Relaxed structures from a DFT study of CH3CH2OH adsorbed on Ru(0001) precovered with 1.3 PhEt per nm²

They can include metastable forms and reference structures, such as a clean host or a free molecule. Learned potentials proposed many of the starting structures, and made any amorphous part.

A slab (C18H26ORu100), relaxed in rev-vdW-DF2 with the first 50 atoms held:
145
Lattice="13.5531 0 0 -6.7765 11.7373 0 0 0 25" pbc="T T F"
Ru 0 1.565 6
Ru 2.711 1.565 6
Ru 5.421 1.565 6
Ru 8.132 1.565 6
Ru 10.842 1.565 6
Ru -1.355 3.912 6
Ru 1.355 3.912 6
Ru 4.066 3.912 6
Ru 6.777 3.912 6
Ru 9.487 3.912 6
Ru -2.711 6.26 6
Ru 0 6.26 6
Ru 2.711 6.26 6
Ru 5.421 6.26 6
Ru 8.132 6.26 6
Ru -4.066 8.607 6
Ru -1.355 8.607 6
Ru 1.355 8.607 6
Ru 4.066 8.607 6
Ru 6.776 8.607 6
Ru -5.421 10.955 6
Ru -2.711 10.955 6
Ru 0 10.955 6
Ru 2.711 10.955 6
Ru 5.421 10.955 6
Ru 1.355 0.782 8.138
Ru 4.066 0.782 8.138
Ru 6.777 0.782 8.138
Ru 9.487 0.782 8.138
Ru 12.198 0.782 8.138
Ru 0 3.13 8.138
Ru 2.711 3.13 8.138
Ru 5.421 3.13 8.138
Ru 8.132 3.13 8.138
Ru 10.843 3.13 8.138
Ru -1.355 5.477 8.138
Ru 1.355 5.477 8.138
Ru 4.066 5.477 8.138
Ru 6.777 5.477 8.138
Ru 9.487 5.477 8.138
Ru -2.711 7.825 8.138
Ru 0 7.825 8.138
Ru 2.711 7.825 8.138
Ru 5.421 7.825 8.138
Ru 8.132 7.825 8.138
Ru -4.066 10.172 8.138
Ru -1.355 10.172 8.138
Ru 1.355 10.172 8.138
Ru 4.066 10.172 8.138
Ru 6.777 10.172 8.138
Ru -0.006 1.562 10.278
Ru 2.713 1.566 10.282
Ru 5.415 1.564 10.259
Ru 8.132 1.567 10.282
Ru 10.844 1.561 10.28
Ru -1.356 3.919 10.257
Ru 1.353 3.919 10.282
Ru 4.066 3.915 10.275
Ru 6.778 3.91 10.278
Ru 9.487 3.915 10.274
Ru -2.708 6.254 10.276
Ru 0 6.254 10.279
Ru 2.708 6.264 10.282
Ru 5.421 6.266 10.279
Ru 8.131 6.265 10.274
Ru -4.067 8.61 10.277
Ru -1.354 8.606 10.276
Ru 1.358 8.608 10.273
Ru 4.07 8.604 10.268
Ru 6.772 8.606 10.259
Ru 5.419 10.95 10.261
Ru -5.416 10.952 10.277
Ru -2.706 10.953 10.262
Ru -0.002 10.959 10.264
Ru 2.71 10.954 10.279
Ru 1.346 0.816 12.315
Ru 9.498 0.815 12.32
Ru 12.196 0.812 12.329
Ru -0.011 3.104 12.323
Ru 2.688 3.133 12.321
Ru 10.846 3.132 12.337
Ru 5.426 3.158 12.322
Ru 8.165 3.156 12.334
Ru 4.078 5.446 12.322
Ru 6.792 5.444 12.327
Ru -1.377 5.473 12.331
Ru 9.483 5.477 12.341
Ru -2.718 7.792 12.327
Ru 0.003 7.808 12.319
Ru 2.681 7.831 12.319
Ru 8.163 7.81 12.322
Ru -4.051 10.163 12.317
Ru 1.351 10.158 12.315
Ru 6.814 0.814 12.427
Ru 1.349 5.477 12.388
Ru 5.42 7.774 12.443
Ru -1.343 10.114 12.434
Ru 4.028 10.194 12.445
Ru 6.827 10.201 12.424
Ru 4.023 0.82 12.455
C 6.868 0.06 14.516
C 6.094 1.266 14.513
H 1.273 4.161 14.528
C 6.196 8.133 14.519
C 4.035 9.377 14.533
C 6.918 9.404 14.513
C -2.018 10.441 14.521
C -0.586 10.502 14.517
C 4.734 10.626 14.528
C 6.196 10.639 14.522
C -2.798 11.68 14.519
C 4.625 1.226 14.567
C 4.763 8.1 14.561
O 1.279 5.13 14.73
H 7.883 0.1 14.92
H 6.57 2.173 14.897
H -0.812 5.231 14.881
H 3.031 6.861 14.898
H 6.733 7.26 14.906
H 0.209 7.518 14.95
H 3.018 9.361 14.937
H 7.942 9.396 14.898
H -2.495 9.545 14.927
H -0.035 9.651 14.922
H 4.229 11.51 14.926
H 6.69 11.533 14.91
H -3.814 11.623 14.926
H 4.333 3.324 14.981
H 4.567 5.993 14.961
H 2.868 2.341 15.095
C 3.948 2.348 15.331
C 4.074 6.941 15.252
C 0.086 5.45 15.497
C 0.137 6.91 15.871
H 0.064 4.798 16.386
H -0.783 7.198 16.401
H 1.005 7.135 16.509
C 4.157 2.219 16.846
C 4.089 7.083 16.781
H 5.226 2.247 17.103
H 3.589 8.011 17.099
H 3.744 1.27 17.223
H 5.12 7.107 17.165
H 3.567 6.236 17.252
H 3.659 3.044 17.378

A slab (C18H26ORu100), relaxed in rev-vdW-DF2 with the first 50 atoms held:
145
Lattice="13.5531 0 0 -6.7765 11.7373 0 0 0 25" pbc="T T F"
Ru 0 1.565 6
Ru 2.711 1.565 6
Ru 5.421 1.565 6
Ru 8.132 1.565 6
Ru 10.842 1.565 6
Ru -1.355 3.912 6
Ru 1.355 3.912 6
Ru 4.066 3.912 6
Ru 6.777 3.912 6
Ru 9.487 3.912 6
Ru -2.711 6.26 6
Ru 0 6.26 6
Ru 2.711 6.26 6
Ru 5.421 6.26 6
Ru 8.132 6.26 6
Ru -4.066 8.607 6
Ru -1.355 8.607 6
Ru 1.355 8.607 6
Ru 4.066 8.607 6
Ru 6.776 8.607 6
Ru -5.421 10.955 6
Ru -2.711 10.955 6
Ru 0 10.955 6
Ru 2.711 10.955 6
Ru 5.421 10.955 6
Ru 1.355 0.782 8.138
Ru 4.066 0.782 8.138
Ru 6.777 0.782 8.138
Ru 9.487 0.782 8.138
Ru 12.198 0.782 8.138
Ru 0 3.13 8.138
Ru 2.711 3.13 8.138
Ru 5.421 3.13 8.138
Ru 8.132 3.13 8.138
Ru 10.843 3.13 8.138
Ru -1.355 5.477 8.138
Ru 1.355 5.477 8.138
Ru 4.066 5.477 8.138
Ru 6.777 5.477 8.138
Ru 9.487 5.477 8.138
Ru -2.711 7.825 8.138
Ru 0 7.825 8.138
Ru 2.711 7.825 8.138
Ru 5.421 7.825 8.138
Ru 8.132 7.825 8.138
Ru -4.066 10.172 8.138
Ru -1.355 10.172 8.138
Ru 1.355 10.172 8.138
Ru 4.066 10.172 8.138
Ru 6.777 10.172 8.138
Ru 4.065 8.605 10.243
Ru -2.713 10.956 10.245
Ru -0.001 1.567 10.29
Ru 2.708 1.563 10.275
Ru 5.422 1.561 10.279
Ru 8.131 1.566 10.286
Ru 10.842 1.568 10.259
Ru -1.355 3.911 10.282
Ru 1.355 3.913 10.286
Ru 4.066 3.913 10.279
Ru 6.778 3.915 10.283
Ru 9.49 3.91 10.27
Ru -2.708 6.254 10.285
Ru 0.001 6.261 10.263
Ru 2.715 6.262 10.275
Ru 5.418 6.263 10.274
Ru 8.129 6.259 10.265
Ru -4.062 8.601 10.279
Ru -1.36 8.602 10.274
Ru 1.35 8.61 10.261
Ru 6.774 8.606 10.264
Ru 5.422 10.949 10.273
Ru -5.42 10.959 10.293
Ru -0.006 10.96 10.29
Ru 2.705 10.953 10.275
Ru 1.314 0.787 12.349
Ru 9.483 0.815 12.334
Ru 12.194 0.801 12.32
Ru 8.135 3.131 12.343
Ru 10.825 3.12 12.335
Ru 2.72 3.174 12.324
Ru 5.437 3.171 12.332
Ru 4.072 5.437 12.348
Ru 6.813 5.448 12.332
Ru -1.355 5.496 12.335
Ru 1.336 5.479 12.324
Ru 9.486 5.474 12.338
Ru -2.706 7.767 12.347
Ru -0.004 7.787 12.324
Ru 8.149 7.786 12.322
Ru 1.348 10.186 12.335
Ru 6.775 10.181 12.339
Ru 4.068 0.834 12.415
Ru 6.825 0.807 12.356
Ru 0.005 3.138 12.384
Ru 2.682 7.81 12.368
Ru 5.465 7.796 12.413
Ru -4.09 10.15 12.37
Ru -1.333 10.152 12.366
Ru 4.064 10.207 12.368
C 2.818 0.046 14.431
C 5.281 0.056 14.442
C 4.168 7.169 14.443
C 5.402 9.301 14.425
C 2.904 7.875 14.506
C 2.922 9.317 14.475
C -2.716 9.633 14.483
C 4.162 10.045 14.513
C -3.971 10.335 14.513
C -1.465 10.345 14.508
C 4.047 0.803 14.556
H -1.021 2.482 14.585
C 5.439 7.855 14.552
H 1.889 0.57 14.714
H 6.206 0.588 14.723
O -0.165 2.957 14.72
H 4.159 6.104 14.73
H 6.318 9.845 14.711
H -2.711 8.575 14.778
H 2.01 9.852 14.774
H 3.16 2.718 14.938
H 2.042 7.369 14.945
H -0.591 9.858 14.947
H 4.178 11.055 14.927
H 4.929 2.711 14.992
H -1.017 4.854 14.991
H 1.497 4.989 15.008
H 6.628 6.131 15.022
H 7.539 7.639 14.955
H -4.839 9.841 14.957
C 4.033 2.127 15.282
C 6.578 7.202 15.298
C -0.399 4.127 15.554
C 0.939 4.719 15.924
H -0.961 3.803 16.446
H 1.546 4.005 16.499
H 0.794 5.629 16.527
C 3.983 1.955 16.806
C 6.442 7.352 16.819
H 3.076 1.412 17.112
H 6.422 8.413 17.112
H 4.856 1.39 17.168
H 5.511 6.887 17.177
H 3.982 2.934 17.31
H 7.285 6.87 17.336

A slab (C18H26ORu100), relaxed in rev-vdW-DF2 with the first 50 atoms held:
145
Lattice="13.5531 0 0 -6.7765 11.7373 0 0 0 25" pbc="T T F"
Ru 0 1.565 6
Ru 2.711 1.565 6
Ru 5.421 1.565 6
Ru 8.132 1.565 6
Ru 10.842 1.565 6
Ru -1.355 3.912 6
Ru 1.355 3.912 6
Ru 4.066 3.912 6
Ru 6.777 3.912 6
Ru 9.487 3.912 6
Ru -2.711 6.26 6
Ru 0 6.26 6
Ru 2.711 6.26 6
Ru 5.421 6.26 6
Ru 8.132 6.26 6
Ru -4.066 8.607 6
Ru -1.355 8.607 6
Ru 1.355 8.607 6
Ru 4.066 8.607 6
Ru 6.776 8.607 6
Ru -5.421 10.955 6
Ru -2.711 10.955 6
Ru 0 10.955 6
Ru 2.711 10.955 6
Ru 5.421 10.955 6
Ru 1.355 0.782 8.138
Ru 4.066 0.782 8.138
Ru 6.777 0.782 8.138
Ru 9.487 0.782 8.138
Ru 12.198 0.782 8.138
Ru 0 3.13 8.138
Ru 2.711 3.13 8.138
Ru 5.421 3.13 8.138
Ru 8.132 3.13 8.138
Ru 10.843 3.13 8.138
Ru -1.355 5.477 8.138
Ru 1.355 5.477 8.138
Ru 4.066 5.477 8.138
Ru 6.777 5.477 8.138
Ru 9.487 5.477 8.138
Ru -2.711 7.825 8.138
Ru 0 7.825 8.138
Ru 2.711 7.825 8.138
Ru 5.421 7.825 8.138
Ru 8.132 7.825 8.138
Ru -4.066 10.172 8.138
Ru -1.355 10.172 8.138
Ru 1.355 10.172 8.138
Ru 4.066 10.172 8.138
Ru 6.777 10.172 8.138
Ru 5.415 1.565 10.246
Ru 4.067 8.612 10.247
Ru -0.007 1.566 10.28
Ru 2.715 1.567 10.281
Ru 8.132 1.575 10.274
Ru 10.843 1.562 10.268
Ru -1.355 3.916 10.264
Ru 1.355 3.912 10.293
Ru 4.065 3.908 10.287
Ru 6.786 3.913 10.276
Ru 9.491 3.914 10.279
Ru -2.707 6.259 10.273
Ru -0.003 6.261 10.27
Ru 2.713 6.256 10.283
Ru 5.419 6.258 10.267
Ru 8.131 6.262 10.264
Ru -4.064 8.607 10.278
Ru -1.354 8.607 10.285
Ru 1.361 8.609 10.274
Ru 6.776 8.613 10.27
Ru 5.419 10.945 10.274
Ru -5.42 10.953 10.273
Ru -2.707 10.959 10.281
Ru -0.006 10.956 10.289
Ru 2.712 10.956 10.262
Ru 1.311 0.772 12.331
Ru 9.515 0.815 12.322
Ru 12.202 0.815 12.329
Ru -0.007 3.105 12.329
Ru 2.672 3.138 12.35
Ru 10.85 3.131 12.336
Ru 8.182 3.163 12.345
Ru -1.377 5.477 12.328
Ru 4.069 5.46 12.335
Ru 6.809 5.487 12.321
Ru 9.482 5.479 12.34
Ru -2.712 7.825 12.341
Ru -0.03 7.84 12.328
Ru 8.176 7.798 12.328
Ru -4.095 10.134 12.333
Ru 1.354 10.167 12.327
Ru 6.818 10.176 12.347
Ru 4.006 0.763 12.45
Ru 6.808 0.771 12.358
Ru 5.429 3.153 12.369
Ru 1.321 5.467 12.371
Ru 2.701 7.816 12.362
Ru 5.462 7.812 12.371
Ru -1.347 10.121 12.36
Ru 4.049 10.222 12.436
C 5.389 0.016 14.386
C 5.442 9.242 14.403
C 6.626 0.768 14.491
C 4.079 2.084 14.487
C 6.56 2.204 14.483
C 5.294 2.884 14.511
H 1.459 4.282 14.498
C 3.98 7.239 14.468
C 5.307 7.806 14.508
C 2.82 8.082 14.505
C 2.999 9.524 14.487
C 4.098 0.646 14.598
C 4.302 10.136 14.578
H 1.23 0.837 14.724
H 9.655 0.886 14.697
H 6.426 9.66 14.68
H -1.329 10.682 14.656
H 3.154 2.598 14.783
H 7.455 2.766 14.781
O 1.286 5.219 14.776
H 3.849 6.189 14.765
H 2.133 10.12 14.803
H 7.497 0.281 14.931
H 12.125 0.257 14.85
H -0.785 4.887 14.851
H 6.129 7.221 14.925
H 1.898 7.68 14.923
H -3.875 10.626 14.901
H 5.245 3.882 14.955
H -0.355 7.33 15.169
C 4.562 11.407 15.373
C -3.702 11.601 15.405
C 0.032 5.234 15.517
C 10.139 0.562 15.645
C 1.744 0.551 15.666
C -0.241 6.632 16.017
H 10.452 1.484 16.156
H -5.712 11.615 16.207
H 9.384 0.062 16.27
H 1.862 1.468 16.266
H 5.009 11.108 16.342
H 0.123 4.518 16.352
H -3.232 11.355 16.377
H -1.189 6.642 16.576
H 0.561 6.987 16.68

A slab (C18H26ORu100), relaxed in rev-vdW-DF2 with the first 50 atoms held:
145
Lattice="13.5531 0 0 -6.7765 11.7373 0 0 0 25" pbc="T T F"
Ru 0 1.565 6
Ru 2.711 1.565 6
Ru 5.421 1.565 6
Ru 8.132 1.565 6
Ru 10.842 1.565 6
Ru -1.355 3.912 6
Ru 1.355 3.912 6
Ru 4.066 3.912 6
Ru 6.777 3.912 6
Ru 9.487 3.912 6
Ru -2.711 6.26 6
Ru 0 6.26 6
Ru 2.711 6.26 6
Ru 5.421 6.26 6
Ru 8.132 6.26 6
Ru -4.066 8.607 6
Ru -1.355 8.607 6
Ru 1.355 8.607 6
Ru 4.066 8.607 6
Ru 6.776 8.607 6
Ru -5.421 10.955 6
Ru -2.711 10.955 6
Ru 0 10.955 6
Ru 2.711 10.955 6
Ru 5.421 10.955 6
Ru 1.355 0.782 8.138
Ru 4.066 0.782 8.138
Ru 6.777 0.782 8.138
Ru 9.487 0.782 8.138
Ru 12.198 0.782 8.138
Ru 0 3.13 8.138
Ru 2.711 3.13 8.138
Ru 5.421 3.13 8.138
Ru 8.132 3.13 8.138
Ru 10.843 3.13 8.138
Ru -1.355 5.477 8.138
Ru 1.355 5.477 8.138
Ru 4.066 5.477 8.138
Ru 6.777 5.477 8.138
Ru 9.487 5.477 8.138
Ru -2.711 7.825 8.138
Ru 0 7.825 8.138
Ru 2.711 7.825 8.138
Ru 5.421 7.825 8.138
Ru 8.132 7.825 8.138
Ru -4.066 10.172 8.138
Ru -1.355 10.172 8.138
Ru 1.355 10.172 8.138
Ru 4.066 10.172 8.138
Ru 6.777 10.172 8.138
Ru 5.42 1.565 10.243
Ru -0.003 1.561 10.277
Ru 2.715 1.571 10.284
Ru 8.135 1.572 10.277
Ru 10.845 1.561 10.277
Ru -1.355 3.921 10.264
Ru 1.353 3.916 10.289
Ru 4.061 3.912 10.277
Ru 6.782 3.909 10.278
Ru 9.489 3.913 10.282
Ru -2.706 6.256 10.273
Ru -0.005 6.258 10.276
Ru 2.708 6.265 10.286
Ru 5.42 6.263 10.269
Ru 8.13 6.264 10.278
Ru -4.069 8.606 10.278
Ru -1.355 8.606 10.282
Ru 1.361 8.606 10.272
Ru 4.069 8.605 10.267
Ru 6.773 8.611 10.261
Ru 5.42 10.946 10.265
Ru -5.421 10.954 10.265
Ru -2.703 10.956 10.279
Ru -0.007 10.956 10.277
Ru 2.711 10.957 10.262
Ru 1.341 0.797 12.319
Ru 9.507 0.79 12.317
Ru 12.196 0.814 12.326
Ru -0.006 3.099 12.327
Ru 2.668 3.14 12.349
Ru 10.846 3.124 12.34
Ru -1.378 5.477 12.334
Ru 4.07 5.478 12.315
Ru 6.794 5.478 12.318
Ru 9.482 5.475 12.339
Ru -2.717 7.827 12.338
Ru -0.001 7.849 12.328
Ru 2.684 7.83 12.321
Ru 8.162 7.805 12.325
Ru -4.059 10.15 12.318
Ru 1.356 10.155 12.314
Ru 4.035 0.762 12.401
Ru 6.812 0.768 12.372
Ru 5.424 3.158 12.369
Ru 8.186 3.153 12.352
Ru 1.345 5.482 12.382
Ru -1.353 10.118 12.358
Ru 6.826 10.197 12.438
Ru 5.418 7.771 12.453
Ru 4.019 10.189 12.451
C 5.373 0.067 14.432
C 6.651 0.74 14.519
C 4.122 0.789 14.545
C 4.195 2.232 14.455
C 6.676 2.175 14.474
C 5.453 2.94 14.512
H 1.099 4.214 14.518
C 6.188 8.134 14.529
C 4.013 9.35 14.536
C 6.895 9.414 14.527
C 4.697 10.607 14.537
C 6.157 10.638 14.532
C 4.756 8.083 14.568
H 3.294 2.791 14.749
O 1.206 5.175 14.739
H -1.423 10.736 14.709
H 7.607 2.684 14.759
H -0.868 5.493 14.833
H 7.508 0.199 14.926
H 3.039 6.828 14.931
H 6.737 7.27 14.918
H 2.992 9.322 14.93
H 7.915 9.414 14.917
H 4.18 11.484 14.934
H 6.637 11.538 14.922
H 2.027 0.645 14.962
H 5.476 3.939 14.954
H 4.583 5.979 14.977
H 0.35 7.689 15.012
H -3.889 10.83 14.961
C 2.967 0.151 15.28
C 4.084 6.922 15.272
C 0.031 5.606 15.479
C 0.212 7.043 15.899
H -0.088 4.938 16.349
H -0.686 7.391 16.43
H 1.084 7.162 16.56
C 3.118 0.233 16.805
C 4.12 7.073 16.799
H 3.173 1.28 17.139
H 3.618 8 17.116
H -2.741 11.461 17.137
H 5.156 7.109 17.168
H 3.611 6.227 17.285
H -4.514 11.496 17.309
